Relaxed crystal structures

LiSi2P3 (Cmc21), relaxed in HSE06:
{"group": "Cmc2_1", "cell": {"a": 11.327, "b": 6.604, "c": 6.093}, "sites": [["Li", "4a", 0, 0.3463, 0], ["Si", "8b", 0.1646, 0.8422, 1.0098], ["P", "8b", 0.1789, 0.8371, 0.3836], ["P", "4a", 0, 0.2972, 0.3936]]}

LiSi2BP4 (I-4), relaxed in HSE06:
{"group": "I-4", "cell": {"a": 5.053, "c": 10.266}, "sites": [["Li", "2a", 0, 0, 0], ["Si", "2b", 0, 0, 0.5], ["B", "2c", 0, 0.5, 0.25], ["Si", "2d", 0, 0.5, 0.75], ["P", "8g", 0.2292, 0.2748, 0.1333]]}

LiAlSi2P4 (I-4), relaxed in HSE06:
{"group": "I-4", "cell": {"a": 5.417, "c": 10.393}, "sites": [["Li", "2a", 0, 0, 0], ["Si", "2b", 0, 0, 0.5], ["Al", "2c", 0, 0.5, 0.25], ["Si", "2d", 0, 0.5, 0.75], ["P", "8g", 0.2698, 0.2497, 0.1236]]}

CuAlSi2P4 (I-4), relaxed in HSE06:
{"group": "I-4", "cell": {"a": 5.33, "c": 10.431}, "sites": [["Cu", "2a", 0, 0, 0], ["Si", "2b", 0, 0, 0.5], ["Al", "2c", 0, 0.5, 0.25], ["Si", "2d", 0, 0.5, 0.75], ["P", "8g", 0.2622, 0.2439, 0.1212]]}

LiAlGe2P4 (I-4), relaxed in HSE06:
{"group": "I-4", "cell": {"a": 5.48, "c": 10.715}, "sites": [["Li", "2a", 0, 0, 0], ["Ge", "2b", 0, 0, 0.5], ["Al", "2c", 0, 0.5, 0.25], ["Ge", "2d", 0, 0.5, 0.75], ["P", "8g", 0.2571, 0.2501, 0.1237]]}

MgP2 (I4122), relaxed in r2SCAN:
{"group": "I4_122", "cell": {"a": 7.683, "c": 4.385}, "sites": [["Mg", "4b", 0, 0, 0.5], ["P", "8f", 0.0725, 0.25, 0.125]]}

MgCdP4 (F222), relaxed in r2SCAN:
{"group": "F222", "cell": {"a": 10.855, "b": 10.96, "c": 4.438}, "sites": [["Mg", "4a", 0, 0, 0], ["Cd", "4c", 0.25, 0.25, 0.25], ["P", "16k", 0.1615, 0.0868, 0.625]]}

BeAsP (Pna21), relaxed in HSE06:
{"group": "Pna2_1", "cell": {"a": 8.844, "b": 4.92, "c": 4.923}, "sites": [["Be", "4a", 0.1359, 0.0872, 0.252], ["As", "4a", 0.1494, 0.4152, 0.579], ["P", "4a", -0.0007, 0.2347, 0.9233]]}

BeAsP (C2/c), relaxed in HSE06:
{"group": "C2/c", "cell": {"a": 10.343, "b": 10.342, "c": 8.14, "beta": 108.5}, "sites": [["P", "4e", 0, 0.0707, 0.25], ["P", "4e", 0, 0.5542, 0.25], ["P", "8f", 0.2578, 0.8123, 0.2486], ["Be", "8f", 0.0852, 0.1865, 0.0857], ["Be", "8f", 0.3325, 0.9389, 0.0843], ["As", "8f", 0.3319, 0.4367, 0.0763], ["As", "8f", 0.58, 0.1878, 0.0735]]}

BeAsP (P41212), relaxed in HSE06:
{"group": "P4_12_12", "cell": {"a": 4.922, "c": 17.683}, "sites": [["Be", "8b", 0.3376, 0.845, 0.0571], ["As", "8b", 0.6651, 0.1724, 0.0503], ["P", "8b", 0.015, 0.0162, 0.1244]]}

BeAsP (Pna21), relaxed in HSE06:
{"group": "Pna2_1", "cell": {"a": 8.716, "b": 4.947, "c": 4.941}, "sites": [["Be", "4a", 0.1514, 0.0986, 0.262], ["P", "4a", 0.1494, 0.4153, 0.5794], ["As", "4a", -0.0008, 0.2346, 0.9242]]}
